Relaxed surfaces of FeSbO4 (P2/c)

Miller indices refer to the conventional cell with roughly a = 5.5 Å, b = 5.5 Å, c = 5.6 Å, beta = 119.5°. A slab's termination, or an adsorbate's site, needn't be the most stable one. Unless it was free, the lattice is the bulk crystal's, which may come from another functional.

A (22-1) slab (24 Fe, 96 O and 24 Sb atoms), relaxed in r2SCAN:
144
Lattice="7.7848 0 0 -0.0565 19.5693 0 0 0 26.0913" pbc="T T F"
O 4.83 4.193 6.904
O 6.842 5.669 6.888
O 2.84 5.713 6.971
O 2.925 1.83 7.115
O 0.98 4.088 7.107
O 4.862 7.967 7.127
O 6.792 1.801 7.167
O 0.924 8.019 7.156
Fe 6.696 3.633 7.26
Sb 2.978 3.693 7.325
Sb 0.9 6.093 7.312
Fe 4.932 6.213 7.284
O 4.89 10.59 8.835
Fe 4.757 8.528 8.872
O 0.871 10.6 8.897
O 2.834 18.82 8.873
O 6.791 18.786 8.907
Sb 6.766 1.239 9.031
O 2.877 9.051 9.039
O 0.953 0.817 9.126
O 4.873 0.757 9.086
Fe 2.989 1.274 9.068
Sb 0.991 8.579 9.111
O 2.885 12.853 9.115
O 0.924 16.483 9.083
O 3.005 3.387 9.193
O 6.726 3.356 9.156
O 4.839 6.435 9.169
O 0.943 6.49 9.186
O 6.795 8.965 9.168
O 6.774 12.917 9.167
O 4.817 16.464 9.158
Fe 4.74 18.299 9.21
Sb 6.73 10.991 9.281
Fe 2.979 11.099 9.251
Sb 0.96 18.357 9.259
Fe 2.814 13.434 10.853
O 6.804 1.68 10.993
O 0.989 8.169 11.029
O 2.881 15.462 11.031
Fe 0.997 15.923 11.01
Sb 4.781 15.909 11.025
O 2.908 1.677 11.057
Fe 2.844 3.683 11.094
Sb 6.816 3.69 11.136
O 0.934 4.122 11.086
O 2.91 5.702 11.144
O 6.783 5.713 11.129
Sb 4.819 6.147 11.094
O 4.812 8.141 11.108
O 2.889 11.356 11.138
Sb 6.801 13.471 11.129
O 0.918 13.892 11.056
O 4.84 13.882 11.062
O 6.752 15.484 11.065
O 0.954 18.02 11.129
O 4.789 18.019 11.111
O 4.871 4.124 11.174
Fe 1.023 6.141 11.213
O 6.759 11.366 11.159
O 0.978 0.84 13.041
O 4.852 0.834 13.007
Sb 2.892 1.235 12.993
O 6.82 3.202 13.023
O 2.89 3.252 13.043
O 4.863 6.555 13.049
Fe 0.882 8.596 12.972
Sb 2.866 11.012 13.031
O 6.778 13.018 13.042
O 0.919 16.358 13.05
O 4.814 16.37 12.98
Fe 0.856 18.355 12.978
O 2.876 18.808 13.038
O 6.739 18.814 13.029
Fe 6.872 1.211 13.119
O 0.933 6.605 13.068
Sb 4.862 8.572 13.098
O 2.901 8.973 13.084
O 6.775 8.968 13.051
O 0.958 10.562 13.062
O 4.821 10.569 13.054
Fe 6.841 11.021 13.113
O 2.883 13.007 13.111
Sb 4.831 18.364 13.061
Fe 6.731 3.666 14.879
O 4.843 4.105 14.947
O 2.882 5.683 14.918
O 0.938 18.01 14.933
O 2.941 1.666 14.984
Sb 2.935 3.66 14.997
O 0.971 4.094 14.962
O 6.82 5.685 15.005
Sb 0.938 6.117 14.955
Fe 4.909 6.124 14.997
O 4.845 8.13 15.034
O 2.908 11.357 14.981
O 6.743 11.357 14.962
O 0.945 13.892 15.026
O 2.857 15.494 15.029
O 6.779 15.485 15.035
Sb 0.896 15.905 14.962
O 4.808 18.02 14.953
O 6.765 1.638 15.063
O 0.95 8.127 15.098
Sb 2.916 13.467 15.067
Fe 6.7 13.454 15.081
O 4.816 13.915 15.06
Fe 4.883 15.943 15.238
Sb 6.737 11.019 16.832
Fe 4.718 18.278 16.84
Sb 0.967 18.385 16.811
O 0.959 0.843 16.923
O 6.811 3.317 16.905
O 2.914 3.372 16.922
O 4.749 6.421 16.898
O 1.027 6.452 16.935
Fe 2.957 11.077 16.882
O 2.88 12.912 16.934
O 0.923 16.46 16.924
Sb 6.762 1.229 16.98
Fe 4.764 8.533 17.023
O 2.88 9.05 17.006
O 6.8 8.99 16.965
O 6.773 12.893 17.009
O 4.812 16.523 16.976
O 4.877 0.756 17.052
Sb 0.987 8.568 17.061
Fe 2.996 1.28 17.219
O 0.905 10.59 17.185
O 4.862 10.557 17.218
O 6.826 18.776 17.194
O 2.806 18.787 17.257
Fe 2.821 3.594 18.807
Sb 6.854 3.714 18.779
Sb 4.776 6.115 18.766
Fe 1.057 6.174 18.831
O 6.83 1.788 18.936
O 0.962 8.006 18.924
O 2.891 1.84 18.964
O 6.773 5.719 18.984
O 4.828 7.977 18.976
O 4.913 4.094 19.12
O 0.912 4.139 19.203
O 2.924 5.614 19.188
